Relaxed crystal structures

DyBi2O4Cl (P4/mmm), relaxed in HSE06:
{"group": "P4/mmm", "cell": {"a": 3.85, "c": 9.005}, "sites": [["Dy", "1a", 0, 0, 0], ["Bi", "2h", 0.5, 0.5, 0.2754], ["O", "4i", 0, 0.5, 0.1534], ["Cl", "1b", 0, 0, 0.5]]}

Ba2DyBiO6 (R-3), relaxed in HSE06:
{"group": "R-3", "cell": {"a": 6.072, "c": 14.777}, "sites": [["Dy", "3a", 0, 0, 0], ["Bi", "3b", 0, 0, 0.5], ["Ba", "6c", 0, 0, 0.2507], ["O", "18f", 0.2178, 0.3457, 0.0857]]}

DyBiO4 (I41/a), relaxed in HSE06:
{"group": "I4_1/a", "origin": 2, "cell": {"a": 5.308, "c": 11.164}, "sites": [["Bi", "4a", 0, 0.25, 0.125], ["Dy", "4b", 0, 0.25, 0.625], ["O", "16f", 0.1953, 0.9932, 0.2185]]}

DyBiO2Cl2 (P4mm), relaxed in HSE06:
{"group": "P4mm", "cell": {"a": 3.871, "c": 7.106}, "sites": [["O", "2c", 0.5, 0, 0], ["Dy", "1a", 0, 0, 0.1673], ["Bi", "1b", 0.5, 0.5, 0.8322], ["Cl", "1b", 0.5, 0.5, 0.3374], ["Cl", "1a", 0, 0, 0.6151]]}

DyBiO3 (R3c), relaxed in HSE06:
{"group": "R3c", "cell": {"a": 6.087, "c": 15.296}, "sites": [["Bi", "6a", 0, 0, 0], ["Dy", "6a", 0, 0, 0.2056], ["O", "18b", 0.4355, 0.0421, 0.927]]}

DyBiO2Cl2 (Pmma), relaxed in HSE06:
{"group": "Pmma", "cell": {"a": 5.423, "b": 5.417, "c": 7.708}, "sites": [["Bi", "2e", 0.25, 0, 0.1553], ["Dy", "2f", 0.25, 0.5, 0.8444], ["O", "4g", 0, 0.2521, 0], ["Cl", "2e", 0.25, 0, 0.664], ["Cl", "2f", 0.25, 0.5, 0.3397]]}

NdDyBiO4Cl (P4mm), relaxed in HSE06:
{"group": "P4mm", "cell": {"a": 3.885, "c": 9.26}, "sites": [["Dy", "1a", 0, 0, 0], ["Bi", "1b", 0.5, 0.5, 0.274], ["Nd", "1b", 0.5, 0.5, 0.7413], ["O", "2c", 0.5, 0, 0.1653], ["O", "2c", 0.5, 0, 0.867], ["Cl", "1a", 0, 0, 0.5548]]}

NdDyBiO4I (P4mm), relaxed in HSE06:
{"group": "P4mm", "cell": {"a": 3.938, "c": 9.818}, "sites": [["Dy", "1a", 0, 0, 0], ["Bi", "1b", 0.5, 0.5, 0.2542], ["Nd", "1b", 0.5, 0.5, 0.759], ["O", "2c", 0.5, 0, 0.1528], ["O", "2c", 0.5, 0, 0.8736], ["I", "1a", 0, 0, 0.5386]]}

NdDyBiO4Br (P4mm), relaxed in HSE06:
{"group": "P4mm", "cell": {"a": 3.905, "c": 9.493}, "sites": [["Dy", "1a", 0, 0, 0], ["Bi", "1b", 0.5, 0.5, 0.2655], ["Nd", "1b", 0.5, 0.5, 0.7488], ["O", "2c", 0.5, 0, 0.1597], ["O", "2c", 0.5, 0, 0.8696], ["Br", "1a", 0, 0, 0.5477]]}

PrDyBiO4Cl (P4mm), relaxed in HSE06:
{"group": "P4mm", "cell": {"a": 3.896, "c": 9.302}, "sites": [["Dy", "1a", 0, 0, 0], ["Bi", "1b", 0.5, 0.5, 0.2723], ["Pr", "1b", 0.5, 0.5, 0.7399], ["O", "2c", 0.5, 0, 0.1648], ["O", "2c", 0.5, 0, 0.8682], ["Cl", "1a", 0, 0, 0.5543]]}

Nd2Dy2Bi2O8BrCl (P4mm), relaxed in r2SCAN:
{"group": "P4mm", "cell": {"a": 5.515, "c": 9.291}, "sites": [["Dy", "1a", 0, 0, -0.0004], ["Dy", "1b", 0.5, 0.5, 0], ["Bi", "2c", 0.5, 0, 0.2724], ["Nd", "2c", 0.5, 0, 0.7414], ["O", "4d", 0.2498, 0.2498, 0.1623], ["O", "4d", 0.2503, 0.2503, 0.8665], ["Cl", "1a", 0, 0, 0.5555], ["Br", "1b", 0.5, 0.5, 0.5395]]}

NdDyBiO4Br (P4mm), relaxed in r2SCAN:
{"group": "P4mm", "cell": {"a": 3.91, "c": 9.394}, "sites": [["Dy", "1a", 0, 0, 0], ["Bi", "1b", 0.5, 0.5, 0.2685], ["Nd", "1b", 0.5, 0.5, 0.745], ["O", "2c", 0.5, 0, 0.1598], ["O", "2c", 0.5, 0, 0.8677], ["Br", "1a", 0, 0, 0.5431]]}

Pr2Dy2Bi2O8BrCl (P4mm), relaxed in r2SCAN:
{"group": "P4mm", "cell": {"a": 3.911, "c": 18.59}, "sites": [["Dy", "1a", 0, 0, 0], ["O", "2c", 0.5, 0, 0.0812], ["Bi", "1b", 0.5, 0.5, 0.1359], ["Cl", "1a", 0, 0, 0.2679], ["Pr", "1b", 0.5, 0.5, 0.3606], ["O", "2c", 0.5, 0, 0.4248], ["Dy", "1a", 0, 0, 0.4911], ["O", "2c", 0.5, 0, 0.5724], ["Bi", "1b", 0.5, 0.5, 0.6271], ["Br", "1a", 0, 0, 0.7675], ["Pr", "1b", 0.5, 0.5, 0.8695], ["O", "2c", 0.5, 0, 0.9336]]}

Pr2Dy2Bi2O8BrCl (P4mm), relaxed in HSE06:
{"group": "P4mm", "cell": {"a": 3.906, "c": 18.84}, "sites": [["Dy", "1a", 0, 0, 0], ["O", "2c", 0.5, 0, 0.081], ["Bi", "1b", 0.5, 0.5, 0.134], ["Cl", "1a", 0, 0, 0.2717], ["Pr", "1b", 0.5, 0.5, 0.3639], ["O", "2c", 0.5, 0, 0.4269], ["Dy", "1a", 0, 0, 0.4921], ["O", "2c", 0.5, 0, 0.5731], ["Bi", "1b", 0.5, 0.5, 0.6261], ["Br", "1a", 0, 0, 0.7707], ["Pr", "1b", 0.5, 0.5, 0.8718], ["O", "2c", 0.5, 0, 0.9348]]}
